Relaxed point defects in Zn2SnGeN4 (Pmn21)

Each is one defect in a periodic cell, named by the atoms that it adds and removes. Nearby atoms may have rearranged, and its site needn't be the most stable one. Unless it was free, the lattice is the bulk crystal's, which may come from another functional.

Mn in place of one Zn atom (Ge20MnN80Sn20Zn39, charge +3, atomic moments summing to 2 μB), relaxed in r2SCAN:
160
Lattice="-12.9741 0 0 -6.487 -5.7021 10.6695 -6.487 11.4042 5.3347" pbc="T T T"
N -11.257 1.018 1.819
N -12.967 3.849 1.888
N -6.484 3.843 1.877
N -8.191 0.974 2.024
N -4.766 0.971 2.026
N -1.726 0.972 2.026
N -9.729 3.671 2.065
N -3.239 3.657 2.071
Ge -9.677 1.902 2.644
Zn -11.353 -0.994 2.671
Zn -14.625 -0.948 2.682
Zn -8.101 -0.947 2.676
Zn -4.861 -0.945 2.669
Sn -6.466 1.949 2.676
Ge -3.256 1.876 2.677
Sn -13.022 1.963 2.674
Zn -14.619 4.77 2.678
Zn -11.343 4.778 2.689
Zn -8.091 4.77 2.68
Zn -4.856 4.762 2.673
N -16.219 1.862 4.543
N -9.756 1.851 4.496
N -16.229 7.578 4.541
N -9.721 7.555 4.543
N -14.508 -0.968 4.711
N -11.453 -0.958 4.675
N -8.013 -0.972 4.705
N -4.963 -0.972 4.715
N -12.97 2.044 4.72
N -6.498 2.049 4.737
N -14.502 4.734 4.704
N -11.448 4.732 4.706
N -8.011 4.733 4.705
N -4.964 4.737 4.705
N -12.974 7.75 4.734
N -6.454 7.793 4.729
Sn -16.221 -1.944 5.339
Ge -12.979 -1.865 5.331
Sn -9.734 -1.939 5.331
Ge -6.489 -1.87 5.334
Zn -14.602 0.95 5.341
Zn -11.363 0.947 5.342
Zn -8.111 0.947 5.327
Zn -4.874 0.952 5.336
Sn -16.222 3.763 5.34
Ge -12.974 3.843 5.338
Sn -9.731 3.76 5.33
Ge -6.486 3.836 5.342
Zn -17.844 6.647 5.343
Zn -14.582 6.65 5.34
Zn -11.355 6.651 5.342
Zn -8.098 6.653 5.338
Sn -9.751 9.448 5.336
Sn -16.166 9.454 5.346
Ge -12.958 9.529 5.341
Ge -6.54 9.539 5.367
N -12.968 -1.852 7.2
N -6.479 -1.863 7.222
N -12.977 3.841 7.205
N -6.49 3.846 7.211
N -12.974 9.547 7.212
N -19.467 9.556 7.222
N -16.217 -2.063 7.434
N -9.73 -2.046 7.398
N -17.741 0.971 7.37
N -14.691 0.973 7.37
N -11.256 0.971 7.364
N -8.207 0.965 7.362
N -9.731 3.645 7.394
N -16.219 3.655 7.405
N -17.745 6.681 7.372
N -14.695 6.681 7.372
N -11.254 6.674 7.379
N -8.205 6.678 7.37
N -16.222 9.371 7.401
N -9.732 9.357 7.404
Sn -6.49 -3.777 7.933
Ge -16.233 -3.852 7.961
Sn -12.963 -3.752 7.982
Ge -9.735 -3.827 7.997
Zn -17.83 -0.932 7.986
Zn -14.586 -0.938 7.983
Zn -11.343 -0.942 7.995
Zn -8.116 -0.946 7.984
Ge -16.217 1.871 8.004
Sn -12.972 1.943 8.003
Ge -9.729 1.862 8.001
Sn -6.489 1.944 7.992
Zn -11.348 4.749 7.994
Zn -17.837 4.753 7.999
Zn -14.604 4.754 7.998
Zn -8.117 4.752 7.998
Sn -19.464 7.632 8.012
Ge -16.221 7.567 8.008
Sn -12.973 7.644 8.002
Ge -9.73 7.573 8.009
N -16.364 -3.927 9.947
N -9.701 -3.842 9.876
N -16.213 1.849 9.876
N -9.722 1.836 9.876
N -16.224 7.566 9.877
N -9.728 7.56 9.886
N -17.926 -0.982 10.031
N -14.494 -0.992 10.023
N -11.448 -0.986 10.032
N -7.988 -1.028 10.028
N -20.987 4.726 10.042
N -17.938 4.726 10.035
N -14.498 4.725 10.04
N -11.446 4.714 10.038
N -19.297 -3.754 10.122
N -12.997 -3.659 10.057
N -19.464 2.036 10.063
N -12.971 2.04 10.074
N -12.98 7.748 10.076
N -19.465 7.751 10.079
Mn -17.845 -4.754 10.646
Zn -14.6 6.64 10.65
Zn -11.361 6.636 10.623
Zn -14.536 -4.786 10.685
Zn -11.355 -4.76 10.659
Zn -8.153 -4.8 10.682
Sn -16.207 -1.889 10.687
Ge -12.965 -1.876 10.68
Sn -9.735 -1.943 10.679
Ge -19.431 -1.833 10.707
Zn -11.356 0.94 10.664
Zn -8.094 0.934 10.66
Zn -17.842 0.971 10.665
Zn -14.587 0.952 10.665
Sn -9.726 3.744 10.658
Ge -19.458 3.825 10.667
Sn -16.221 3.756 10.66
Ge -12.975 3.828 10.67
Zn -21.081 6.64 10.663
Zn -17.845 6.64 10.664
N -19.458 3.839 12.539
N -12.974 3.849 12.555
N -21.178 0.972 12.7
N -17.74 0.97 12.699
N -14.69 0.972 12.704
N -11.253 0.973 12.704
N -16.22 3.647 12.73
N -22.706 3.657 12.745
N -21.185 6.671 12.738
N -17.74 6.671 12.708
N -14.698 6.665 12.715
N -11.26 6.658 12.691
Ge -22.705 1.866 13.333
Sn -19.456 1.941 13.335
Ge -16.216 1.868 13.34
Sn -12.972 1.939 13.324
Zn -21.072 4.739 13.323
Zn -17.83 4.747 13.326
Zn -14.62 4.738 13.323
Zn -11.34 4.747 13.264
N -20.973 4.736 15.364
N -17.935 4.733 15.366
N -14.514 4.728 15.368
N -24.42 4.893 15.443

Mn in place of one Zn atom (Ge8MnN32Sn8Zn15, charge +3, atomic moments summing to 2 μB), loosely relaxed in HSE06:
64
Lattice="6.487 5.7021 -5.3347 6.487 -5.7021 -5.3347 -6.487 5.7021 -5.3347" pbc="T T T"
N 6.479 3.852 -14.12
N 4.754 6.686 -13.961
Zn 4.838 4.756 -13.338
N 9.761 1.88 -11.464
N 3.224 7.598 -11.467
N 3.086 1.779 -11.396
N 6.453 2.06 -11.279
N 1.536 4.716 -11.302
N 4.943 4.701 -11.294
Mn 1.609 0.954 -10.691
Zn 8.105 0.95 -10.677
Ge 6.483 3.831 -10.662
Zn 4.856 6.648 -10.68
Zn 1.618 6.668 -10.662
Zn 4.92 0.915 -10.645
Zn 11.3 0.9 -10.649
Sn 3.235 3.806 -10.638
Ge 0.039 3.876 -10.619
N 6.489 -1.879 -8.793
N 1.715 1.032 -8.85
N 0.013 3.843 -8.78
N 6.484 3.846 -8.793
N 9.723 -2.081 -8.59
N 3.243 -2.042 -8.607
N 4.79 0.978 -8.625
N 8.205 0.986 -8.63
N 3.239 3.654 -8.604
N -1.725 6.688 -8.611
N 1.714 6.694 -8.618
N 4.762 6.688 -8.618
Zn 1.625 -0.995 -8.001
Zn 4.872 -0.951 -8.002
Zn 8.113 -0.937 -8.022
Ge 3.306 1.9 -8.026
Ge 9.714 1.881 -8.002
Sn -0.058 1.971 -8.004
Sn 6.506 1.954 -8.01
Zn -1.629 4.759 -8
Zn 1.635 4.778 -7.977
Zn 4.859 4.76 -7.999
Ge 3.236 7.581 -7.997
Sn 0 7.651 -8.004
N 3.232 1.833 -6.174
N 1.524 -0.989 -5.98
N 4.994 -1.027 -5.954
N 0.006 2.04 -5.959
N -1.511 4.721 -5.958
N 4.932 4.709 -5.953
N 6.655 -3.748 -5.888
N 6.515 2.104 -5.945
N 1.531 4.715 -5.941
N -4.963 4.896 -5.874
Zn 1.61 0.927 -5.362
Sn 3.244 -1.943 -5.323
Zn 4.884 0.943 -5.35
Sn 3.22 3.726 -5.335
Sn -3.188 3.753 -5.312
Ge 0.014 3.822 -5.331
Ge 6.425 3.842 -5.291
N 3.241 -2.044 -3.259
N 1.708 0.965 -3.308
Zn 1.631 -0.945 -2.733
Ge 3.22 1.849 -2.712
Sn -0.001 1.927 -2.735

Mn in place of one Zn atom (Ge8MnN32Sn8Zn15, charge +2, atomic moments summing to 2.9 μB), relaxed in HSE06:
64
Lattice="6.487 5.7021 -5.3347 6.487 -5.7021 -5.3347 -6.487 5.7021 -5.3347" pbc="T T T"
N 6.491 3.854 -14.144
N 4.77 6.691 -13.956
Zn 4.852 4.758 -13.343
N 9.758 1.875 -11.469
N 3.232 7.583 -11.475
N 3.118 1.788 -11.431
N 6.455 2.057 -11.287
N 1.537 4.707 -11.288
N 4.941 4.697 -11.296
Mn 1.604 0.942 -10.674
Zn 8.103 0.949 -10.681
Zn 11.321 0.912 -10.653
Ge 6.484 3.83 -10.67
Zn 4.855 6.645 -10.674
Zn 1.619 6.657 -10.669
Zn 4.899 0.922 -10.65
Sn 3.239 3.775 -10.639
Ge 0.026 3.859 -10.623
N 6.488 -1.872 -8.783
N 0.007 3.846 -8.777
N 6.482 3.838 -8.807
N 1.703 1.068 -8.722
N 9.728 -2.075 -8.584
N 3.236 -2.042 -8.62
N 4.77 0.987 -8.619
N 8.199 0.983 -8.632
N 3.244 3.655 -8.599
N -1.715 6.688 -8.615
N 1.713 6.694 -8.621
N 4.765 6.691 -8.618
Zn 1.626 -0.949 -8.018
Zn 4.861 -0.947 -8.007
Zn 8.115 -0.94 -8.009
Ge 3.27 1.897 -7.992
Ge 9.719 1.873 -8.009
Sn -0.036 1.975 -7.973
Sn 6.494 1.951 -8.012
Zn -1.631 4.76 -8.001
Zn 1.635 4.773 -7.98
Zn 4.861 4.76 -8.004
Ge 3.238 7.585 -8.005
Sn 0.002 7.661 -8.015
N 3.245 1.85 -6.136
N 1.526 -0.985 -5.982
N 4.984 -1.022 -5.958
N 6.508 2.084 -5.95
N -1.521 4.718 -5.954
N 4.944 4.712 -5.954
N -4.956 4.818 -5.976
N 6.612 -3.717 -5.902
N -0.003 2.053 -5.928
N 1.534 4.712 -5.938
Zn 1.611 0.938 -5.354
Sn 3.242 -1.944 -5.332
Zn 4.886 0.941 -5.345
Sn 3.234 3.737 -5.321
Sn -3.221 3.752 -5.338
Ge 0.007 3.832 -5.319
Ge 6.463 3.841 -5.329
N 3.248 -2.055 -3.276
N 1.707 0.969 -3.303
Zn 1.631 -0.96 -2.725
Ge 3.229 1.847 -2.704
Sn -0.001 1.932 -2.714

Mn in place of one Zn atom (Ge8MnN32Sn8Zn15, charge +1, atomic moments summing to 3.8 μB), relaxed in HSE06:
64
Lattice="6.487 5.7021 -5.3347 6.487 -5.7021 -5.3347 -6.487 5.7021 -5.3347" pbc="T T T"
N 6.486 3.832 -14.132
N 4.777 6.692 -13.962
Zn 4.861 4.759 -13.346
N 3.154 1.861 -11.475
N 9.759 1.867 -11.462
N 3.247 7.56 -11.474
N 6.459 2.052 -11.278
N 1.533 4.727 -11.292
N 4.957 4.707 -11.294
Zn 4.861 0.937 -10.666
Zn 11.364 0.933 -10.666
Mn 1.597 0.975 -10.717
Zn 8.103 0.95 -10.676
Sn 3.242 3.787 -10.655
Ge 6.486 3.825 -10.66
Zn 4.871 6.644 -10.676
Zn 1.617 6.661 -10.671
Ge 0.001 9.517 -10.658
Ge 0.011 3.872 -10.645
N 6.486 -1.854 -8.798
N 0.002 3.841 -8.79
N 6.485 3.833 -8.796
N 3.244 -2.061 -8.605
N 9.729 -2.055 -8.611
N 1.696 0.988 -8.646
N 4.76 0.986 -8.627
N 8.197 0.989 -8.63
N 3.241 3.644 -8.606
N -1.72 6.688 -8.616
N 1.715 6.69 -8.619
N 4.772 6.686 -8.618
Zn 1.626 -0.954 -8.005
Zn 4.852 -0.944 -8.006
Zn 8.117 -0.935 -8.012
Ge 3.238 1.873 -7.998
Sn 6.482 1.945 -8.005
Ge 9.726 1.868 -8.005
Sn -0.012 1.959 -7.984
Zn -1.635 4.756 -8
Zn 1.63 4.764 -7.996
Zn 4.863 4.753 -8.003
Sn -0.001 7.649 -8.004
Ge 3.243 7.574 -7.997
N 3.238 1.864 -6.135
N 1.528 -0.997 -5.958
N 4.961 -0.999 -5.955
N -1.532 4.719 -5.953
N 1.534 4.721 -5.953
N 4.97 4.716 -5.953
N 6.577 -3.634 -5.947
N 0.001 2.064 -5.931
N 6.486 2.055 -5.946
N -4.942 4.719 -5.939
Sn 3.242 -1.95 -5.324
Zn 1.612 0.937 -5.348
Zn 4.869 0.944 -5.343
Sn -3.228 3.731 -5.327
Ge 0.004 3.843 -5.331
Sn 3.246 3.755 -5.339
N 3.245 -2.059 -3.269
N 1.708 0.976 -3.29
Zn 1.63 -0.961 -2.675
Ge 3.235 1.875 -2.705
Sn -0.003 1.955 -2.716

Mn in place of one Zn atom (Ge8MnN32Sn8Zn15, atomic moments summing to 4.6 μB), relaxed in HSE06:
64
Lattice="6.487 5.7021 -5.3347 6.487 -5.7021 -5.3347 -6.487 5.7021 -5.3347" pbc="T T T"
N 6.488 3.831 -14.135
N 4.776 6.69 -13.96
Zn 4.863 4.759 -13.342
N 3.27 1.895 -11.486
N 9.728 1.864 -11.47
N 3.249 7.555 -11.474
N 6.489 2.059 -11.278
N 1.527 4.718 -11.289
N 4.964 4.719 -11.291
Mn 1.611 0.93 -10.678
Zn 4.871 0.948 -10.674
Zn 8.101 0.948 -10.675
Zn 11.36 0.947 -10.676
Sn 3.246 3.764 -10.666
Ge 6.487 3.828 -10.663
Zn 1.613 6.649 -10.677
Zn 4.876 6.646 -10.674
Ge -0.002 9.511 -10.667
N 6.485 -1.854 -8.801
N -0.003 3.84 -8.8
N 6.485 3.834 -8.799
N 3.243 -2.062 -8.609
N 9.731 -2.047 -8.614
N 1.712 0.989 -8.582
N 4.768 0.99 -8.624
N 8.199 0.987 -8.626
N 3.243 3.647 -8.607
N -1.713 6.689 -8.627
N 1.713 6.689 -8.627
N 4.771 6.687 -8.626
Zn 1.628 -0.951 -7.999
Zn 4.852 -0.941 -8.006
Zn 8.115 -0.942 -8.004
Ge 3.245 1.877 -7.987
Sn 6.485 1.948 -8.003
Ge 9.73 1.867 -8.004
Sn -0.004 1.957 -7.994
Zn -1.634 4.759 -8.006
Zn 1.627 4.758 -8.009
Zn 4.86 4.758 -8.005
Sn -0.001 7.648 -8
Ge 3.242 7.57 -8
N 3.243 1.879 -6.124
N 6.46 -3.616 -5.963
N 4.949 -0.977 -5.956
N -4.957 4.656 -5.974
N -1.534 4.715 -5.955
N 1.526 4.721 -5.959
N 4.964 4.714 -5.954
N 1.529 -0.988 -5.948
N 6.477 2.041 -5.945
N -0.002 2.066 -5.936
Sn 3.244 -1.954 -5.334
Ge 6.478 -1.859 -5.332
Zn 1.616 0.95 -5.339
Zn 4.864 0.947 -5.338
Sn -3.239 3.733 -5.333
Ge 0 3.839 -5.329
Sn 3.242 3.763 -5.334
N 3.246 -2.062 -3.277
N 1.715 0.992 -3.283
Zn 1.63 -0.95 -2.682
Ge 3.252 1.883 -2.675
Sn -0.007 1.96 -2.68

Mn in place of one Zn atom (Ge8MnN32Sn8Zn15, charge -1, atomic moments summing to 4 μB), relaxed in HSE06:
64
Lattice="6.487 5.7021 -5.3347 6.487 -5.7021 -5.3347 -6.487 5.7021 -5.3347" pbc="T T T"
N 6.488 3.829 -14.135
N 4.77 6.686 -13.962
Zn 4.862 4.756 -13.342
Ge 3.244 7.569 -13.333
N 3.268 1.898 -11.481
N 9.728 1.868 -11.468
N 3.249 7.557 -11.47
N 6.49 2.062 -11.278
N 1.52 4.724 -11.293
N 4.97 4.723 -11.295
Mn 1.611 0.926 -10.67
Zn 8.102 0.949 -10.673
Zn 11.359 0.947 -10.675
Zn 4.873 0.951 -10.672
Sn 3.246 3.777 -10.669
Ge 6.488 3.832 -10.663
Zn 4.875 6.647 -10.672
Zn 1.615 6.651 -10.673
N 6.484 -1.856 -8.801
N -0.004 3.838 -8.8
N 6.485 3.83 -8.8
N 3.243 -2.063 -8.61
N 9.73 -2.05 -8.614
N 1.717 0.986 -8.582
N 4.761 0.988 -8.625
N 8.208 0.984 -8.627
N 3.243 3.645 -8.608
N -1.719 6.685 -8.627
N 1.719 6.685 -8.626
N 4.766 6.684 -8.627
Zn 1.628 -0.953 -7.999
Zn 4.852 -0.942 -8.007
Zn 8.115 -0.944 -8.004
Ge 3.244 1.877 -7.983
Sn 6.486 1.938 -8.005
Sn -0.006 1.951 -7.992
Zn -1.634 4.757 -8.006
Zn 1.627 4.756 -8.008
Zn 4.861 4.756 -8.005
Sn 0 7.64 -8.003
Ge 3.243 7.569 -7.998
N 3.241 1.879 -6.121
N 6.462 -3.615 -5.96
N 1.524 -0.982 -5.954
N 4.954 -0.974 -5.961
N -4.963 4.657 -5.977
N -1.527 4.723 -5.959
N 1.519 4.725 -5.962
N 4.97 4.717 -5.958
N 6.478 2.042 -5.946
N -0.001 2.066 -5.934
Sn 3.243 -1.943 -5.337
Ge 6.478 -1.856 -5.331
Zn 1.615 0.95 -5.335
Zn 4.864 0.948 -5.335
Sn -3.236 3.742 -5.337
Ge -0.002 3.84 -5.33
Sn 3.241 3.773 -5.336
Ge 6.484 3.808 -5.332
N 3.246 -2.065 -3.279
N 1.721 0.986 -3.285
Zn 1.63 -0.953 -2.683
Ge 3.249 1.88 -2.671
Sn -0.005 1.951 -2.68

Co in place of one Zn atom (CoGe8N32Sn8Zn15, charge +3, atomic moments summing to 1.8 μB), loosely relaxed in r2SCAN:
64
Lattice="6.487 5.7021 -5.3347 6.487 -5.7021 -5.3347 -6.487 5.7021 -5.3347" pbc="T T T"
N 6.482 3.868 -14.131
N 4.758 6.68 -13.963
Zn 4.841 4.766 -13.338
N 9.758 1.866 -11.456
N 3.225 7.588 -11.456
N 3.115 1.763 -11.409
N 6.453 2.047 -11.274
N 1.535 4.73 -11.301
N 4.939 4.719 -11.304
Co 1.608 0.943 -10.672
Zn 4.89 0.924 -10.65
Zn 8.102 0.948 -10.68
Zn 11.329 0.917 -10.651
Sn 3.234 3.766 -10.655
Ge 6.479 3.837 -10.679
Zn 1.623 6.659 -10.66
Zn 4.85 6.651 -10.674
Ge 0.04 3.845 -10.632
N 6.492 -1.868 -8.778
N 0.007 3.855 -8.772
N 6.481 3.854 -8.799
N 1.714 1.031 -8.75
N 9.728 -2.072 -8.574
N 3.238 -2.031 -8.608
N 4.775 0.969 -8.627
N 8.206 0.972 -8.639
N 3.244 3.659 -8.593
N -1.725 6.674 -8.627
N 1.719 6.68 -8.625
N 4.762 6.68 -8.631
Zn 1.626 -0.949 -8.022
Zn 4.866 -0.947 -8.004
Zn 8.118 -0.936 -8.009
Sn -0.023 1.947 -7.992
Ge 3.268 1.878 -7.999
Sn 6.496 1.944 -8.007
Ge 9.718 1.875 -7.998
Zn -1.629 4.762 -7.999
Zn 1.636 4.774 -7.979
Zn 4.855 4.768 -8.003
Ge 3.241 7.58 -7.998
Sn -0.002 7.651 -8.013
N 3.25 1.829 -6.133
N 1.518 -0.973 -5.998
N 5.002 -1.011 -5.967
N -1.511 4.734 -5.966
N 4.94 4.729 -5.968
N -4.97 4.862 -5.971
N 6.627 -3.75 -5.881
N -0.004 2.036 -5.929
N 6.514 2.082 -5.931
N 1.529 4.723 -5.949
Zn 1.611 0.936 -5.361
Sn 3.245 -1.93 -5.344
Zn 4.89 0.937 -5.341
Sn 3.235 3.74 -5.332
Sn -3.229 3.789 -5.346
Ge 0.006 3.827 -5.328
Ge 6.461 3.863 -5.33
N 3.239 -2.039 -3.267
N 1.713 0.954 -3.329
Zn 1.627 -0.942 -2.708
Ge 3.22 1.835 -2.682
Sn 0.009 1.917 -2.692

Co in place of one Zn atom (CoGe8N32Sn8Zn15, charge -1, atomic moments summing to 2.1 μB), relaxed in r2SCAN:
64
Lattice="6.487 5.7021 -5.3347 6.487 -5.7021 -5.3347 -6.487 5.7021 -5.3347" pbc="T T T"
N 6.487 3.845 -14.129
N 4.761 6.674 -13.969
Zn 4.855 4.755 -13.339
Ge 3.243 7.572 -13.33
N 3.218 1.847 -11.451
N 9.733 1.862 -11.458
N 3.242 7.566 -11.459
N 6.482 2.056 -11.268
N 1.52 4.737 -11.3
N 4.964 4.734 -11.303
Co 1.613 0.934 -10.669
Zn 4.863 0.951 -10.671
Zn 8.1 0.951 -10.671
Zn 11.366 0.951 -10.671
Ge 0.002 3.835 -10.663
Sn 3.241 3.766 -10.673
Ge 6.485 3.84 -10.665
Zn 1.614 6.654 -10.671
Zn 4.872 6.654 -10.67
Ge -0.004 9.54 -10.665
N 6.489 -1.856 -8.793
N -0.002 3.842 -8.793
N 6.487 3.846 -8.793
N 1.727 0.969 -8.652
N 3.242 -2.053 -8.605
N 9.731 -2.055 -8.599
N 4.767 0.97 -8.634
N 8.211 0.97 -8.634
N 3.244 3.647 -8.603
N -1.723 6.67 -8.632
N 1.722 6.672 -8.632
N 4.762 6.672 -8.632
Zn 1.631 -0.946 -8.01
Zn 4.857 -0.95 -8.007
Zn 8.118 -0.948 -8.002
Sn 0.002 1.933 -8.007
Ge 3.246 1.865 -7.997
Sn 6.488 1.938 -8.005
Zn -1.63 4.751 -8.005
Zn 1.63 4.751 -8.005
Zn 4.854 4.753 -8.006
Ge -3.246 7.567 -7.995
Sn -0.001 7.639 -8.004
Ge 3.242 7.57 -7.996
N 3.241 1.857 -6.125
N 1.517 -0.965 -5.973
N 4.969 -0.973 -5.97
N -4.972 4.742 -5.963
N -1.519 4.737 -5.968
N 1.518 4.735 -5.968
N 4.965 4.735 -5.968
N 6.511 -3.66 -5.924
N -0.002 2.054 -5.934
N 6.486 2.054 -5.935
Sn 3.24 -1.931 -5.338
Zn 4.872 0.948 -5.337
Zn 1.61 0.952 -5.336
Sn -3.243 3.773 -5.34
Ge -0.001 3.838 -5.33
Sn 3.241 3.768 -5.338
N 3.24 -2.051 -3.266
N 1.722 0.969 -3.303
Zn 1.628 -0.945 -2.666
Sn 0 1.937 -2.668

Co in place of one Zn atom (CoGe8N32Sn8Zn15, atomic moments summing to 2.8 μB), relaxed in r2SCAN:
64
Lattice="6.487 5.7021 -5.3347 6.487 -5.7021 -5.3347 -6.487 5.7021 -5.3347" pbc="T T T"
N 6.484 3.845 -14.126
N 4.766 6.677 -13.967
Zn 4.854 4.757 -13.339
Ge 3.243 7.575 -13.332
N 3.225 1.849 -11.456
N 9.734 1.86 -11.459
N 3.241 7.564 -11.461
N 6.481 2.05 -11.269
N 1.523 4.732 -11.299
N 4.96 4.728 -11.299
Zn 4.866 0.947 -10.67
Zn 8.101 0.949 -10.672
Zn 11.365 0.947 -10.672
Co 1.61 0.951 -10.686
Ge 0.001 3.835 -10.662
Sn 3.241 3.759 -10.67
Ge 6.485 3.834 -10.665
Zn 1.615 6.652 -10.671
Zn 4.871 6.652 -10.674
Ge -0.003 9.536 -10.662
N 6.487 -1.857 -8.794
N -0.001 3.846 -8.792
N 6.489 3.847 -8.792
N 1.723 0.974 -8.655
N 9.73 -2.051 -8.602
N 3.243 -2.049 -8.602
N 4.769 0.974 -8.631
N 8.207 0.974 -8.632
N 3.244 3.652 -8.601
N -1.72 6.674 -8.632
N 1.719 6.675 -8.63
N 4.766 6.675 -8.633
Zn 1.629 -0.944 -8.013
Zn 4.857 -0.947 -8.007
Zn 8.116 -0.946 -8.006
Sn 0.005 1.939 -8.012
Ge 3.243 1.868 -7.999
Sn 6.488 1.945 -8.004
Zn -1.63 4.754 -8.004
Zn 1.63 4.754 -8.003
Zn 4.856 4.755 -8.006
Ge -3.245 7.571 -7.999
Sn 0 7.645 -8.004
Ge 3.244 7.573 -7.998
N 3.24 1.855 -6.127
N 1.521 -0.972 -5.97
N 4.963 -0.975 -5.966
N -4.967 4.745 -5.954
N -1.523 4.731 -5.964
N 1.523 4.729 -5.963
N 4.961 4.729 -5.965
N 6.505 -3.658 -5.93
N 0 2.049 -5.94
N 6.489 2.052 -5.935
Sn 3.241 -1.94 -5.336
Zn 1.61 0.947 -5.337
Zn 4.873 0.949 -5.339
Sn -3.246 3.764 -5.337
Ge -0.001 3.831 -5.331
Sn 3.242 3.758 -5.338
N 3.241 -2.047 -3.266
N 1.719 0.973 -3.3
Zn 1.628 -0.943 -2.663
Sn -0.001 1.943 -2.67

Co in place of one Zn atom (CoGe8N32Sn8Zn15, charge +2, atomic moments summing to 2.8 μB), loosely relaxed in r2SCAN:
64
Lattice="6.487 5.7021 -5.3347 6.487 -5.7021 -5.3347 -6.487 5.7021 -5.3347" pbc="T T T"
N 6.481 3.85 -14.122
N 4.761 6.677 -13.971
Zn 4.847 4.759 -13.34
N 9.751 1.86 -11.45
N 3.236 7.569 -11.458
N 3.157 1.83 -11.437
N 6.465 2.048 -11.264
N 1.529 4.737 -11.303
N 4.956 4.726 -11.303
Co 1.607 0.95 -10.694
Zn 4.878 0.934 -10.658
Zn 8.102 0.946 -10.671
Zn 11.352 0.926 -10.663
Ge 0.018 3.847 -10.652
Sn 3.241 3.776 -10.663
Ge 6.484 3.836 -10.665
Zn 4.865 6.648 -10.679
Zn 1.616 6.658 -10.663
N 6.488 -1.86 -8.791
N 0.003 3.851 -8.785
N 6.488 3.855 -8.788
N 1.718 0.981 -8.721
N 9.728 -2.058 -8.6
N 3.243 -2.045 -8.602
N 4.773 0.969 -8.633
N 8.206 0.974 -8.635
N 3.24 3.653 -8.596
N -1.725 6.675 -8.628
N 1.718 6.679 -8.623
N 4.762 6.675 -8.633
Zn 1.627 -0.956 -8.012
Zn 4.862 -0.948 -8.004
Zn 8.117 -0.941 -8.011
Sn -0.01 1.94 -8.011
Ge 3.256 1.868 -8.012
Sn 6.491 1.945 -8.007
Ge 9.725 1.874 -7.999
Zn -1.63 4.758 -8.001
Zn 1.631 4.764 -7.991
Zn 4.855 4.759 -8.002
Sn -0.005 7.644 -8
Ge 3.242 7.574 -7.992
N 3.238 1.84 -6.14
N 1.522 -0.974 -5.981
N 4.978 -0.988 -5.966
N -1.519 4.736 -5.967
N 1.526 4.731 -5.959
N 4.955 4.729 -5.966
N 6.579 -3.683 -5.918
N 0.002 2.045 -5.941
N 6.496 2.065 -5.933
N -4.962 4.792 -5.919
Sn 3.244 -1.936 -5.334
Zn 1.609 0.937 -5.347
Zn 4.877 0.942 -5.342
Sn -3.228 3.766 -5.335
Ge 0.003 3.834 -5.335
Sn 3.237 3.751 -5.345
Ge 6.469 3.839 -5.319
N 3.239 -2.041 -3.259
N 1.716 0.966 -3.308
Zn 1.63 -0.939 -2.675
Sn -0.003 1.934 -2.69
Ge 3.233 1.861 -2.677
